Relaxed structures: AlAs0.5625Sb0.4375/In0.5625Al0.4375As on InP(001)

Each layer is strained to the substrate's lattice, and an alloy is one quasirandom cell.

A superlattice of the two layers (Al35As39In13Sb9), relaxed in r2SCAN:
96
Lattice="8.3226 0 0 0 8.3226 0 0 0 35.3375" pbc="T T T"
Al 0.069 0.009 0.688
Al 8.307 4.153 0.804
Al 4.082 8.305 0.767
Al 4.177 4.176 0.852
As 2.049 0.018 2.163
As 2.061 4.147 2.174
Sb 6.265 8.316 2.247
As 6.263 4.157 2.252
Al 1.999 6.24 3.519
Al 2.067 2.089 3.585
Al 6.248 2.173 3.744
Al 6.353 6.136 3.715
As 4.098 2.101 5.047
As 0.056 2.098 5.052
As 0.083 6.226 5.077
Sb 4.109 6.234 5.113
Al 0.103 0.012 6.437
Al 0.119 4.151 6.457
Al 4.047 0.137 6.553
Al 4.031 4.035 6.575
As 2.035 0.044 7.993
Sb 6.275 0.048 7.99
As 2.032 4.121 8
Sb 6.275 4.121 7.996
Al 2.065 6.231 9.325
Al 1.973 2.096 9.443
Al 6.241 6.249 9.536
Al 6.381 2.081 9.658
As 0.085 2.1 11.047
Sb 4.111 2.099 11.02
Sb 0.062 6.237 11.049
Sb 4.086 6.221 11.033
Al 0.129 0.124 12.517
Al 4.015 0.009 12.596
Al 0.039 4.05 12.571
Al 4.133 4.148 12.675
Sb 6.253 0.043 13.995
As 2.049 4.126 14.044
As 6.28 4.105 13.975
As 2.052 0.048 14.077
Al 6.357 6.127 15.387
Al 1.984 6.233 15.376
Al 2.091 2.106 15.509
Al 6.223 2.185 15.55
As 0.003 6.232 16.82
As 0.005 2.086 16.851
As 4.148 2.189 16.945
Sb 4.174 6.145 16.866
In 0.003 4.166 18.431
In 8.297 8.311 18.44
In 4.19 0.059 18.505
Al 4.162 4.092 18.507
As 2.162 4.231 19.92
As 6.167 4.14 19.963
As 2.065 8.24 20.033
As 6.262 0.013 20.121
Al 6.246 2.127 21.429
Al 2.094 6.194 21.397
Al 6.229 6.189 21.387
In 2.073 2.116 21.474
As 4.166 6.138 22.771
As 8.318 6.125 22.754
As 4.283 2.174 22.903
As 8.198 2.181 22.917
Al 4.196 4.196 24.302
Al 8.289 4.201 24.312
In 4.2 8.279 24.31
In 8.279 8.27 24.323
As 2.085 4.17 25.619
As 6.238 4.281 25.737
As 2.092 0.002 25.833
As 6.225 8.216 25.953
In 6.223 2.144 27.316
In 2.105 2.15 27.318
In 2.104 6.182 27.322
Al 6.224 6.187 27.316
As 8.211 6.214 28.744
As 4.28 6.117 28.829
As 0 2.094 28.865
As 4.167 2.196 28.952
Al 4.207 4.199 30.381
In 8.271 4.195 30.4
In 4.197 8.279 30.352
In 8.28 8.276 30.367
As 2.184 4.294 31.78
As 2.084 8.201 31.895
As 6.131 4.168 31.95
As 6.231 8.317 32.019
In 2.116 2.127 33.261
Al 6.212 2.096 33.339
Al 2.098 6.201 33.32
Al 6.22 6.228 33.357
As 8.25 2.117 34.73
As 0.012 6.203 34.701
As 4.144 6.219 34.749
As 4.239 2.099 34.821
